Relaxed point defects in WCu2Se4 (I-42m)

Each is one defect in a periodic cell, named by the atoms that it adds and removes. Nearby atoms may have rearranged, and its site needn't be the most stable one. Unless it was free, the lattice is the bulk crystal's, which may come from another functional.

One Se vacancy (Cu16Se31W8, charge -2), relaxed in r2SCAN+rVV10:
55
Lattice="-11.0337 0 0 0 -11.0337 0 -5.5169 -5.5169 10.7983" pbc="T T T"
W -5.59 -11.011 0.038
Cu -10.896 -8.421 0.014
W -11.001 -5.564 0.016
Cu -8.248 -5.531 0.034
W -5.495 -5.5 0.047
Cu -8.46 -10.875 0.087
Cu -5.524 -8.262 0.068
Cu -2.723 -5.597 0.066
Cu -5.595 -2.73 0.05
Se -4.19 -9.719 1.449
Se -1.228 -7.024 1.396
Se -9.684 -4.176 1.411
Se -4.138 -4.138 1.417
Se -7.041 -1.261 1.403
Se -1.172 -1.157 1.39
Se -6.825 -6.822 1.486
Se -9.594 -12.457 3.94
Se -4.085 -12.454 3.955
Se -12.428 -9.604 3.974
Se -6.951 -9.618 3.96
Se -9.605 -6.917 3.994
Se -4.092 -6.94 3.995
Se -12.437 -4.102 3.965
Se -6.937 -4.119 4.013
Cu -5.505 -13.779 5.384
Cu -13.77 -11.038 5.359
Cu -8.283 -11.042 5.373
W -13.775 -8.282 5.399
Cu -11.026 -8.262 5.396
W -8.278 -8.284 5.404
Cu -5.518 -8.305 5.377
Cu -13.772 -5.521 5.39
W -13.776 -2.757 5.374
W -8.278 -2.758 5.4
Cu -11.022 -2.743 5.365
Cu -8.265 -5.521 5.457
Se -12.435 -12.452 6.796
Se -6.936 -12.443 6.8
Se -9.622 -9.635 6.808
Se -4.087 -9.648 6.784
Se -6.922 -6.975 6.833
Se -12.448 -6.939 6.823
Se -9.627 -4.083 6.823
Se -4.083 -4.09 6.788
Se -6.977 -15.194 9.221
Se -15.225 -6.89 9.202
Se -9.695 -12.385 9.442
Se -12.364 -9.71 9.411
Se -6.854 -9.748 9.428
Se -9.772 -6.832 9.419
Se -12.484 -15.135 9.502
Se -15.151 -12.455 9.453
W -5.512 -5.478 10.532
Cu -8.298 -16.509 10.77
Cu -16.504 -8.27 10.769

One W vacancy (Cu16Se32W7, charge -6), relaxed in r2SCAN+rVV10:
55
Lattice="-11.0337 0 0 0 -11.0337 0 -5.5169 -5.5169 10.7983" pbc="T T T"
Cu -0.002 -8.501 0.005
Cu -5.526 -8.296 0.008
Cu -8.302 -5.517 0.005
W -5.522 -5.517 0.023
Cu -2.743 -5.517 0.01
W -0.005 -5.518 0
Cu -5.525 -2.737 0.002
Cu -2.54 -0.009 0.009
Se -4.117 -9.73 1.373
Se -6.893 -6.884 1.398
Se -1.307 -6.921 1.375
Se -9.732 -4.108 1.363
Se -4.155 -4.143 1.396
Se -6.929 -1.304 1.363
Se -9.537 -9.567 1.496
Se -1.464 -1.499 1.499
Se -4.06 -6.971 3.901
Se -6.989 -4.048 3.887
Se -4.013 -12.504 3.954
Se -9.727 -12.34 3.988
Se -12.353 -9.711 3.976
Se -6.988 -9.561 3.981
Se -9.564 -7.018 3.956
Se -12.506 -4.045 3.98
W -8.332 -13.735 5.308
W -13.741 -8.325 5.302
Cu -5.54 -2.764 5.349
Cu -11.068 -13.784 5.421
Cu -13.795 -11.056 5.427
Cu -8.285 -10.998 5.421
Cu -11.008 -8.273 5.429
Cu -5.482 -8.257 5.391
Cu -8.273 -5.492 5.356
Cu -2.773 -5.55 5.392
W -8.225 -8.225 5.493
W -2.808 -2.807 5.492
Se -6.972 -12.508 6.811
Se -4.04 -9.535 6.847
Se -12.529 -6.993 6.846
Se -6.843 -6.823 6.816
Se -4.211 -4.19 6.814
Se -9.558 -4.056 6.816
Se -12.486 -12.487 6.896
Se -9.577 -9.581 6.898
Se -6.98 -15.097 9.288
Se -15.078 -6.991 9.26
Se -12.435 -15.237 9.431
Se -15.249 -12.423 9.422
Se -9.684 -12.389 9.426
Se -12.39 -9.685 9.417
Se -6.837 -9.634 9.436
Se -9.65 -6.825 9.422
Cu -16.536 -8.04 10.782
Cu -14.029 -5.532 10.781
W -11.035 -5.516 10.797

One W vacancy (Cu16Se32W7, charge -4), relaxed in r2SCAN+rVV10:
55
Lattice="-11.0337 0 0 0 -11.0337 0 -5.5169 -5.5169 10.7983" pbc="T T T"
W -5.496 -11.04 0.034
W -11.027 -5.544 0.032
Cu -5.517 -8.289 0.057
Cu -8.275 -5.554 0.06
W -5.51 -5.522 0.069
Cu -2.744 -5.512 0.064
Cu -5.484 -2.753 0.062
Se -10.133 -10.2 1.171
Se -0.843 -0.901 1.175
Se -4.108 -9.715 1.407
Se -1.32 -6.935 1.401
Se -9.708 -4.182 1.434
Se -6.858 -1.325 1.437
Se -6.864 -6.889 1.469
Se -4.149 -4.166 1.471
Se -4.106 -6.926 3.926
Se -6.985 -4.049 3.946
Se -4.126 -12.445 4.021
Se -9.744 -12.326 3.981
Se -12.387 -9.68 3.966
Se -6.945 -9.591 4.024
Se -9.621 -6.911 4.019
Se -12.479 -4.085 4.02
W -8.353 -13.717 5.322
W -2.734 -8.299 5.282
Cu -11.078 -13.765 5.421
Cu -5.564 -13.792 5.424
W -2.808 -13.807 5.437
Cu -8.304 -10.993 5.42
Cu -2.783 -11.03 5.43
Cu -11.036 -8.254 5.43
W -8.259 -8.227 5.438
Cu -5.5 -8.238 5.415
Cu -8.278 -5.471 5.421
Cu -2.792 -5.533 5.414
Se -6.903 -6.872 6.83
Se -4.16 -4.133 6.83
Se -12.509 -12.468 6.867
Se -7.03 -12.498 6.853
Se -9.598 -9.562 6.867
Se -4.026 -9.499 6.855
Se -12.562 -7.006 6.851
Se -9.572 -4.007 6.852
Se -7.107 -14.97 9.08
Se -14.823 -7.258 9.192
Se -12.424 -15.231 9.472
Se -15.217 -12.451 9.462
Se -9.689 -12.372 9.457
Se -12.378 -9.687 9.475
Se -6.838 -9.647 9.473
Se -9.624 -6.849 9.46
Cu -8.132 -16.408 10.679
Cu -5.661 -13.947 10.673
Cu -16.387 -8.2 10.71
Cu -13.872 -5.693 10.7

One W vacancy (Cu16Se32W7, charge -2), relaxed in r2SCAN+rVV10:
55
Lattice="-11.0337 0 0 0 -11.0337 0 -5.5169 -5.5169 10.7983" pbc="T T T"
Cu -8.496 -11.022 0.003
Cu -2.556 -11.026 0.011
Cu -0.007 -8.483 0.011
Cu -5.535 -8.291 0.011
W -5.522 -5.515 0.01
Cu -2.746 -5.509 0.007
W -0.001 -5.508 0.002
Cu -0.016 -2.538 0.007
W -5.529 -0.002 0.003
Se -9.705 -4.077 1.336
Se -6.959 -1.331 1.337
Se -4.107 -9.709 1.352
Se -6.871 -6.854 1.416
Se -1.326 -6.93 1.352
Se -4.179 -4.166 1.411
Se -10.164 -10.162 1.601
Se -0.872 -0.868 1.601
Se -4.077 -12.423 3.943
Se -6.958 -9.655 3.947
Se -9.643 -6.955 3.945
Se -12.412 -4.078 3.948
Se -9.585 -12.485 4.044
Se -12.473 -9.597 4.04
Se -4.087 -6.945 3.961
Se -6.935 -4.098 4.001
W -8.291 -8.299 5.348
Cu -5.529 -8.304 5.34
Cu -13.763 -5.506 5.345
W -2.734 -2.742 5.347
Cu -5.491 -13.761 5.365
Cu -8.245 -11.059 5.437
Cu -2.791 -11.02 5.431
W -2.775 -8.258 5.428
Cu -11.047 -8.247 5.428
Cu -8.305 -5.542 5.368
Cu -11.009 -2.794 5.439
W -8.249 -13.818 5.459
Se -6.946 -6.967 6.746
Se -4.067 -4.085 6.746
Se -12.452 -12.457 6.804
Se -6.892 -12.468 6.85
Se -9.61 -9.614 6.805
Se -4.132 -9.594 6.832
Se -12.47 -6.904 6.832
Se -9.597 -4.141 6.853
Se -6.404 -15.666 9.212
Se -15.707 -6.365 9.198
Se -9.697 -12.378 9.41
Se -12.375 -9.699 9.383
Se -12.469 -15.222 9.456
Se -15.231 -12.456 9.462
Se -6.85 -9.603 9.455
Se -9.616 -6.84 9.463
Cu -13.81 -11.028 10.795
Cu -11.047 -8.262 10.794

One W vacancy (Cu16Se32W7, charge -3, atomic moments summing to 0.7 μB), loosely relaxed in r2SCAN+rVV10:
55
Lattice="-11.0337 0 0 0 -11.0337 0 -5.5169 -5.5169 10.7983" pbc="T T T"
W -5.479 -11.048 0.044
W -11.02 -5.559 0.045
Cu -5.468 -2.763 0.047
Cu -5.514 -8.295 0.052
Cu -8.268 -5.569 0.053
W -5.505 -5.53 0.065
Cu -2.741 -5.518 0.059
Se -10.167 -10.224 1.066
Se -0.822 -0.871 1.071
Se -4.106 -9.705 1.41
Se -1.331 -6.935 1.408
Se -6.855 -6.896 1.467
Se -9.685 -4.216 1.456
Se -4.146 -4.176 1.467
Se -6.822 -1.352 1.453
Se -4.116 -6.915 3.95
Se -4.127 -12.431 4.03
Se -9.735 -12.334 3.979
Se -12.401 -9.667 3.974
Se -6.953 -9.581 4.027
Se -9.635 -6.91 4.03
Se -12.488 -4.077 4.021
Se -6.979 -4.055 3.957
W -8.349 -13.72 5.324
W -2.746 -8.288 5.304
Cu -11.08 -13.758 5.419
Cu -5.563 -13.784 5.423
W -2.808 -13.795 5.442
Cu -8.311 -10.991 5.418
Cu -2.78 -11.023 5.442
Cu -11.044 -8.26 5.441
W -8.271 -8.227 5.444
Cu -5.513 -8.234 5.427
Cu -8.285 -5.471 5.422
Cu -2.795 -5.518 5.424
Se -7.031 -12.487 6.842
Se -6.921 -6.872 6.836
Se -4.161 -4.115 6.834
Se -9.582 -4.006 6.842
Se -12.505 -12.463 6.873
Se -9.603 -9.566 6.873
Se -4.039 -9.494 6.869
Se -12.568 -6.992 6.864
Se -7.104 -14.965 9.063
Se -14.867 -7.212 9.196
Se -12.41 -15.25 9.475
Se -15.219 -12.453 9.46
Se -9.686 -12.378 9.45
Se -12.367 -9.703 9.467
Se -6.82 -9.662 9.477
Se -9.617 -6.846 9.457
Cu -8.154 -16.366 10.659
Cu -5.699 -13.919 10.659
Cu -16.35 -8.25 10.743
Cu -13.823 -5.726 10.735

One W vacancy (Cu16Se32W7, charge -1, atomic moments summing to 0.7 μB), relaxed in r2SCAN+rVV10:
55
Lattice="-11.0337 0 0 0 -11.0337 0 -5.5169 -5.5169 10.7983" pbc="T T T"
W -5.523 -11.033 0.002
Cu -2.584 -11.027 0.021
Cu -0.015 -8.454 0.021
Cu -5.536 -8.287 0.008
W -5.523 -5.514 0.003
Cu -2.75 -5.506 0.004
W -0.003 -5.513 0.002
Cu -0.02 -2.571 0.001
Se -4.116 -9.711 1.364
Se -1.325 -6.919 1.365
Se -6.865 -6.848 1.416
Se -4.185 -4.17 1.412
Se -9.718 -4.089 1.35
Se -6.947 -1.317 1.352
Se -10.178 -10.185 1.575
Se -0.851 -0.855 1.577
Se -4.076 -12.423 3.941
Se -6.955 -9.66 3.95
Se -9.644 -6.956 3.942
Se -12.479 -9.589 4.046
Se -4.089 -6.942 3.965
Se -12.408 -4.081 3.951
Se -6.933 -4.1 4.003
Se -9.578 -12.491 4.053
W -8.295 -8.304 5.343
Cu -5.53 -8.305 5.34
Cu -13.762 -5.505 5.346
W -2.729 -2.738 5.344
Cu -5.489 -13.759 5.363
Cu -8.242 -11.06 5.439
Cu -2.795 -11.018 5.432
W -2.78 -8.253 5.436
Cu -11.049 -8.242 5.429
Cu -8.308 -5.543 5.365
Cu -11.008 -2.795 5.442
W -8.244 -13.822 5.462
Se -6.953 -6.972 6.739
Se -4.062 -4.079 6.74
Se -12.451 -12.453 6.801
Se -6.888 -12.469 6.849
Se -9.614 -9.615 6.801
Se -4.136 -9.593 6.835
Se -12.471 -6.901 6.835
Se -9.596 -4.144 6.852
Se -6.396 -15.677 9.24
Se -15.726 -6.347 9.236
Se -12.453 -15.232 9.434
Se -9.699 -12.375 9.401
Se -12.375 -9.698 9.376
Se -6.839 -9.617 9.434
Se -15.237 -12.457 9.456
Se -9.616 -6.835 9.456
Cu -13.983 -16.538 10.796
Cu -13.809 -11.026 10.794
Cu -11.049 -8.263 10.793

One interstitial Se atom (Cu16Se33W8, charge -2), loosely relaxed in r2SCAN+rVV10:
57
Lattice="-11.0337 0 0 0 -11.0337 0 -5.5169 -5.5169 10.7983" pbc="T T T"
Se -9.548 -9.646 1.247
Se -6.898 -7.005 1.254
Se -1.295 -6.935 1.308
Se -9.617 -4.224 1.307
Se -4.103 -9.746 1.385
Se -4.195 -4.4 1.355
Se -6.809 -1.42 1.385
Se -1.123 -1.319 1.361
Se -3.579 -1.964 3.029
Se -9.573 -6.98 3.902
Se -12.465 -4.084 3.946
Se -9.659 -12.431 3.999
Se -12.477 -9.64 4.024
Se -4.121 -6.894 3.997
Se -6.908 -4.067 4.027
Se -6.9 -9.654 4.054
Se -4.645 -11.901 5.033
W -2.86 -13.691 5.339
Cu -11.012 -8.263 5.335
Cu -8.29 -5.537 5.328
W -8.269 -8.282 5.385
W -13.76 -8.181 5.398
Cu -13.753 -5.454 5.364
Cu -11.097 -2.801 5.37
W -8.37 -2.789 5.401
Cu -8.308 -11.056 5.466
Cu -5.495 -8.25 5.463
Cu -5.688 -13.921 5.724
Cu -13.655 -10.863 5.718
Se -12.338 -6.838 6.737
Se -9.71 -4.215 6.739
Se -12.409 -12.515 6.845
Se -9.642 -9.585 6.809
Se -6.964 -6.906 6.802
Se -4.037 -4.142 6.841
Se -7.211 -12.557 7.021
Se -3.989 -9.343 7.016
Se -15.264 -12.319 9.184
Se -12.218 -15.371 9.28
Se -6.828 -15.266 9.295
Se -9.685 -12.486 9.262
Se -12.322 -9.73 9.296
Se -15.106 -6.871 9.267
Se -6.88 -9.672 9.366
Se -9.566 -6.988 9.443
Cu -5.463 -13.796 10.633
Cu -13.785 -11.097 10.642
Cu -10.97 -13.913 10.71
W -11.044 -11.178 10.679
Cu -8.266 -11.153 10.693
W -5.506 -11.046 10.719
Cu -16.44 -8.285 10.7
Cu -13.675 -5.587 10.71
W -16.413 -5.507 10.682
Cu -10.998 -8.4 10.788
W -10.931 -5.624 10.797
Cu -8.156 -5.557 10.79

One interstitial Se atom (Cu16Se33W8, charge -1, atomic moments summing to 0.8 μB), loosely relaxed in r2SCAN+rVV10:
57
Lattice="-11.0337 0 0 0 -11.0337 0 -5.5169 -5.5169 10.7983" pbc="T T T"
Se -9.562 -9.667 1.268
Se -6.882 -6.994 1.272
Se -1.291 -6.922 1.323
Se -9.625 -4.233 1.319
Se -4.101 -9.754 1.378
Se -4.184 -4.4 1.351
Se -6.8 -1.422 1.376
Se -1.124 -1.328 1.359
Se -3.617 -1.929 3.069
Se -9.56 -6.992 3.897
Se -12.474 -4.076 3.919
Se -9.648 -12.435 3.987
Se -12.487 -9.638 4.032
Se -4.118 -6.904 3.988
Se -6.907 -4.059 4.036
Se -6.905 -9.649 4.054
Se -4.649 -11.893 4.98
W -2.854 -13.697 5.339
Cu -11.009 -8.265 5.332
Cu -8.287 -5.539 5.327
Cu -13.758 -5.448 5.341
Cu -11.104 -2.793 5.343
W -8.266 -8.284 5.396
W -13.758 -8.176 5.404
W -8.374 -2.791 5.406
Cu -8.312 -11.056 5.459
Cu -5.494 -8.245 5.459
Cu -5.685 -13.908 5.724
Cu -13.666 -10.863 5.718
Se -12.338 -6.82 6.716
Se -9.731 -4.213 6.716
Se -12.416 -12.516 6.836
Se -9.643 -9.589 6.807
Se -6.959 -6.906 6.802
Se -4.032 -4.134 6.835
Se -7.214 -12.553 7.018
Se -3.993 -9.34 7.015
Se -15.242 -12.35 9.227
Se -12.23 -15.358 9.29
Se -6.816 -15.265 9.299
Se -9.681 -12.489 9.272
Se -12.323 -9.741 9.3
Se -15.104 -6.876 9.278
Se -6.866 -9.684 9.363
Se -9.569 -6.984 9.427
Cu -10.971 -13.908 10.718
Cu -5.473 -13.808 10.666
W -11.034 -11.172 10.681
Cu -8.258 -11.152 10.693
Cu -13.776 -11.095 10.664
W -5.499 -11.054 10.719
Cu -16.441 -8.294 10.705
Cu -13.681 -5.584 10.719
W -16.419 -5.517 10.684
Cu -10.987 -8.398 10.781
W -10.933 -5.622 10.78
Cu -8.157 -5.566 10.783

One interstitial W atom (Cu16Se32W9, charge +4), relaxed in r2SCAN+rVV10:
57
Lattice="-11.0337 0 0 0 -11.0337 0 -5.5169 -5.5169 10.7983" pbc="T T T"
W -5.511 -11.042 0.024
Cu -10.956 -8.323 0.009
Cu -8.229 -5.598 0.01
Cu -5.499 -2.751 0.034
Cu -2.766 -0.019 0.03
Se -9.696 -9.773 1.432
Se -4.173 -9.686 1.424
Se -6.777 -6.858 1.431
Se -4.049 -4.159 1.432
W -1.442 -4.076 1.413
Se -1.362 -1.467 1.433
Se -6.867 -1.344 1.426
Se -1.357 -6.751 1.496
Se -9.801 -4.155 1.49
Se -4.103 -12.452 3.92
Se -12.455 -9.588 3.943
Se -9.603 -6.952 3.906
Se -6.965 -4.101 3.944
Se -9.62 -12.427 3.955
Se -6.932 -9.626 4.004
Se -4.129 -6.936 3.955
Se -12.387 -4.166 3.955
Cu -2.765 -11.014 5.33
Cu -8.319 -5.517 5.35
Cu -5.539 -2.759 5.332
W -2.786 -2.733 5.332
Cu -11.027 -13.735 5.371
Cu -8.305 -11.022 5.413
W -8.285 -8.27 5.375
Cu -5.534 -8.255 5.411
W -2.762 -8.267 5.364
Cu -11.039 -8.235 5.35
Cu -2.82 -5.528 5.368
W -8.286 -2.759 5.364
Se -12.489 -12.449 6.748
Se -4.101 -4.065 6.749
Se -6.942 -12.465 6.781
Se -9.647 -9.576 6.797
Se -4.089 -9.612 6.782
Se -12.466 -6.907 6.771
Se -6.976 -6.909 6.797
Se -9.645 -4.088 6.77
Se -9.782 -12.387 9.285
Se -15.199 -6.767 9.284
Se -12.347 -15.24 9.366
Se -6.856 -15.208 9.441
Se -15.101 -12.486 9.364
Se -12.378 -9.695 9.444
Se -6.893 -9.66 9.424
Se -9.68 -6.874 9.418
Cu -16.343 -8.274 10.649
Cu -8.27 -11.25 10.652
W -16.47 -11.114 10.704
Cu -11.022 -13.81 10.765
W -11.004 -11.043 10.787
W -16.544 -5.546 10.788
Cu -13.778 -5.528 10.768

One interstitial W atom (Cu16Se32W9, charge +3, atomic moments summing to 0.9 μB), loosely relaxed in r2SCAN+rVV10:
57
Lattice="-11.0337 0 0 0 -11.0337 0 -5.5169 -5.5169 10.7983" pbc="T T T"
Cu -10.957 -8.325 0.009
Cu -8.226 -5.599 0.008
W -5.489 -5.527 0.002
Cu -5.482 -2.761 0
W -11.026 -0.027 0
Cu -2.758 -0.034 0.002
Se -9.699 -9.767 1.449
Se -4.165 -9.709 1.412
Se -6.785 -6.854 1.45
Se -4.071 -4.146 1.402
W -1.428 -4.086 1.45
Se -6.843 -1.358 1.412
Se -1.373 -1.445 1.401
Se -1.376 -6.771 1.467
Se -9.776 -4.141 1.466
Se -4.093 -12.463 3.92
Se -12.457 -9.59 3.943
Se -9.612 -6.943 3.93
Se -6.965 -4.099 3.944
Se -9.621 -12.425 3.96
Se -6.943 -9.616 3.995
Se -4.13 -6.936 3.959
Se -12.37 -4.182 3.99
Cu -2.766 -11.021 5.33
Cu -5.534 -2.759 5.332
W -2.78 -2.74 5.344
Cu -11.022 -13.732 5.384
Cu -8.302 -11.02 5.407
W -8.288 -8.267 5.382
Cu -5.536 -8.259 5.404
W -2.768 -8.271 5.364
Cu -11.044 -8.245 5.358
Cu -8.311 -5.512 5.36
Cu -2.823 -5.533 5.38
W -8.283 -2.753 5.365
Se -6.932 -12.455 6.774
Se -12.49 -12.449 6.755
Se -9.646 -9.585 6.799
Se -4.098 -9.622 6.775
Se -12.472 -6.918 6.778
Se -6.967 -6.911 6.797
Se -9.635 -4.082 6.779
Se -4.102 -4.066 6.756
Se -9.786 -12.396 9.305
Se -15.191 -6.76 9.298
Se -12.371 -15.22 9.379
Se -6.854 -15.205 9.429
Se -15.096 -12.492 9.372
Se -12.38 -9.7 9.43
Se -6.871 -9.67 9.405
Se -9.701 -6.85 9.361
Cu -8.277 -11.204 10.639
Cu -16.372 -8.265 10.642
W -16.469 -11.113 10.715
Cu -11.031 -13.81 10.794
Cu -13.778 -5.528 10.795
W -11.029 -5.525 10.795

Se in place of one Cu atom (Cu15Se33W8, charge +1), relaxed in r2SCAN+rVV10:
56
Lattice="-11.0337 0 0 0 -11.0337 0 -5.5169 -5.5169 10.7983" pbc="T T T"
W -5.488 -11.034 0.009
Cu -8.276 -5.534 0.039
W -5.503 -5.507 0.046
Cu -8.237 -10.999 0.056
W -10.959 -10.832 0.052
Cu -2.742 -5.375 0.102
W -11.029 -5.307 0.086
Cu -5.552 -2.761 0.051
Cu -10.946 -2.569 0.059
Se -4.103 -9.697 1.379
Se -6.846 -6.886 1.415
Se -9.594 -4.034 1.435
Se -9.529 -9.619 1.466
Se -1.281 -6.649 1.527
Se -4.237 -4.147 1.503
Se -6.823 -1.304 1.455
Se -1.194 -1.161 1.514
Se -4.059 -6.99 3.941
Se -9.636 -12.461 4.024
Se -4.109 -12.45 4.007
Se -6.958 -9.695 3.954
Se -12.409 -9.646 4.03
Se -9.607 -6.966 3.975
Se -12.466 -4.088 3.991
Se -6.957 -4.093 3.976
Cu -5.482 -8.376 5.295
Cu -13.778 -11.057 5.422
Cu -8.283 -11.067 5.428
W -13.771 -8.299 5.402
Cu -11.009 -8.278 5.436
W -8.26 -8.32 5.361
Cu -8.266 -5.55 5.369
Cu -2.766 -5.542 5.372
Cu -11.055 -2.773 5.43
W -8.297 -2.788 5.411
Cu -5.538 -2.771 5.401
W -2.776 -2.768 5.413
Se -6.842 -6.992 6.694
Se -12.471 -12.482 6.85
Se -6.957 -12.492 6.836
Se -9.577 -9.612 6.837
Se -4.096 -9.635 6.804
Se -12.453 -6.934 6.81
Se -9.648 -4.167 6.782
Se -4.116 -4.135 6.792
Se -7.004 -4.872 8.861
Se -12.325 -15.21 9.387
Se -15.345 -12.232 9.441
Se -12.363 -9.718 9.404
Se -9.711 -6.919 9.411
Se -15.167 -6.725 9.403
Se -9.603 -12.312 9.462
Se -6.876 -9.481 9.508
Se -6.433 -14.101 10.21
Cu -10.982 -13.786 10.784
Cu -8.238 -5.605 10.782

Se in place of one W atom (Cu16Se33W7, charge +2), loosely relaxed in r2SCAN+rVV10:
56
Lattice="-11.0337 0 0 0 -11.0337 0 -5.5169 -5.5169 10.7983" pbc="T T T"
Cu -8.295 -10.687 0.058
Cu -0.338 -2.723 0.066
Se -9.749 -4.03 1.245
Se -6.986 -1.271 1.244
Se -4.228 -9.679 1.34
Se -6.895 -6.765 1.346
Se -1.335 -6.793 1.329
Se -4.253 -4.12 1.349
Se -11.598 -10.468 1.407
Se -9.371 -9.161 1.506
Se -1.837 -1.644 1.528
Se -3.955 -7.09 3.886
Se -6.892 -4.152 3.911
Se -4.064 -12.553 4.002
Se -9.572 -12.508 3.971
Se -6.863 -9.734 3.995
Se -9.51 -7.04 3.957
Se -12.389 -4.163 3.958
Se -12.256 -9.832 4.132
Cu -5.407 -8.37 5.322
Cu -13.709 -5.632 5.312
W -8.228 -2.843 5.342
Cu -13.773 -11.156 5.43
Cu -8.225 -11.125 5.418
W -13.691 -8.377 5.373
W -8.158 -8.358 5.4
Cu -10.914 -8.321 5.416
Cu -8.157 -5.597 5.358
W -13.748 -2.881 5.398
Cu -5.475 -2.9 5.402
Cu -10.982 -2.828 5.382
Se -6.777 -7.001 6.747
Se -9.561 -4.224 6.726
Se -12.424 -12.579 6.824
Se -6.877 -12.572 6.783
Se -9.505 -9.658 6.835
Se -4.024 -9.67 6.795
Se -12.383 -7.004 6.774
Se -4.042 -4.28 6.76
Se -6.56 -15.478 9.194
Se -12.388 -15.126 9.294
Se -15.262 -12.35 9.31
Se -9.697 -12.352 9.349
Se -12.386 -9.661 9.266
Se -6.928 -9.657 9.292
Se -9.689 -6.782 9.322
Se -16.028 -6.017 10.254
W -11.072 -16.498 10.698
Cu -5.499 -13.825 10.744
Cu -13.831 -10.97 10.687
W -11.067 -10.982 10.705
W -5.552 -10.975 10.692
Cu -11.075 -8.218 10.687
Cu -11.061 -13.736 10.768
Cu -8.314 -10.987 10.769
Cu -8.218 -5.52 10.763

Se in place of one W atom (Cu16Se33W7, charge -4), loosely relaxed in r2SCAN+rVV10:
56
Lattice="-11.0337 0 0 0 -11.0337 0 -5.5169 -5.5169 10.7983" pbc="T T T"
W -5.562 -11.012 0.037
Cu -2.775 -10.923 0.001
Cu -5.545 -8.268 0.042
Cu -2.731 -5.514 0.044
Cu -10.913 -2.764 0.012
Cu -5.522 -2.731 0.033
Cu -8.441 -11.028 0.1
Cu -10.998 -8.366 0.134
W -11.008 -5.537 0.05
Cu -8.263 -5.524 0.053
W -5.502 -5.506 0.051
Se -4.144 -4.135 1.417
Se -1.485 -1.486 1.37
Se -6.884 -1.319 1.445
Se -4.212 -9.691 1.466
Se -6.854 -6.852 1.459
Se -1.308 -6.85 1.472
Se -9.674 -4.19 1.475
Se -9.582 -9.598 1.574
Se -9.668 -12.385 3.944
Se -12.387 -9.658 3.918
Se -4.081 -6.958 3.918
Se -6.966 -4.073 3.915
Se -4.075 -12.476 3.95
Se -6.998 -9.572 3.965
Se -9.567 -7.009 3.959
Se -12.473 -4.079 3.966
W -2.722 -8.309 5.31
W -8.311 -2.723 5.32
Cu -11.05 -13.774 5.372
Cu -13.761 -11.049 5.351
Cu -8.313 -11.007 5.397
Cu -11.005 -8.324 5.385
Cu -5.495 -8.277 5.367
Cu -8.267 -5.503 5.361
Cu -2.767 -5.537 5.367
Cu -5.533 -2.767 5.354
W -2.78 -2.778 5.407
W -8.238 -8.244 5.465
Se -12.471 -12.466 6.822
Se -6.96 -12.468 6.77
Se -4.051 -9.601 6.775
Se -12.461 -6.975 6.771
Se -6.858 -6.866 6.804
Se -9.593 -4.061 6.785
Se -4.138 -4.139 6.789
Se -9.594 -9.602 6.878
Se -14.796 -7.164 9.348
Se -7.124 -14.793 9.388
Se -12.375 -9.695 9.44
Se -6.805 -9.738 9.406
Se -9.757 -6.795 9.389
Se -12.479 -15.197 9.49
Se -15.191 -12.438 9.493
Se -9.684 -12.384 9.456
Se -6.025 -6.032 9.938

Se in place of one W atom (Cu16Se33W7, charge +1, atomic moments summing to 0.8 μB), relaxed in r2SCAN+rVV10:
56
Lattice="-11.0337 0 0 0 -11.0337 0 -5.5169 -5.5169 10.7983" pbc="T T T"
Cu -8.285 -10.718 0.019
Cu -0.323 -2.74 0.037
Se -6.972 -1.274 1.249
Se -11.549 -10.507 1.338
Se -4.194 -9.684 1.318
Se -1.331 -6.83 1.315
Se -9.754 -4.049 1.254
Se -6.887 -6.785 1.352
Se -4.237 -4.132 1.355
Se -9.355 -9.214 1.495
Se -1.802 -1.65 1.515
Se -3.977 -7.075 3.898
Se -6.902 -4.143 3.944
Se -9.58 -12.498 3.989
Se -4.092 -12.544 4.022
Se -6.878 -9.708 3.99
Se -9.522 -6.994 3.991
Se -12.406 -4.154 3.959
Se -12.282 -9.801 4.099
Cu -5.421 -8.362 5.336
Cu -13.721 -5.622 5.32
Cu -13.769 -11.142 5.427
Cu -8.225 -11.104 5.42
W -13.703 -8.37 5.371
Cu -10.932 -8.315 5.417
W -8.175 -8.332 5.404
Cu -8.179 -5.575 5.389
W -13.765 -2.869 5.401
Cu -5.484 -2.88 5.422
Cu -10.992 -2.828 5.387
W -8.238 -2.827 5.378
Se -12.431 -12.569 6.824
Se -6.892 -12.551 6.815
Se -4.03 -9.668 6.796
Se -9.52 -9.648 6.834
Se -12.396 -6.999 6.778
Se -6.792 -6.988 6.767
Se -4.052 -4.267 6.775
Se -9.571 -4.192 6.777
Se -6.586 -15.452 9.176
Se -12.363 -15.144 9.281
Se -15.234 -12.354 9.31
Se -9.704 -12.346 9.344
Se -12.383 -9.666 9.281
Se -6.914 -9.69 9.281
Se -9.681 -6.81 9.318
Se -16.02 -6.037 10.157
Cu -16.499 -13.839 10.732
Cu -13.822 -10.971 10.703
W -11.061 -10.991 10.719
W -5.542 -10.997 10.692
Cu -11.071 -8.226 10.696
W -11.053 -5.477 10.695
Cu -8.198 -5.537 10.737
Cu -11.053 -13.745 10.758
Cu -8.305 -11 10.762
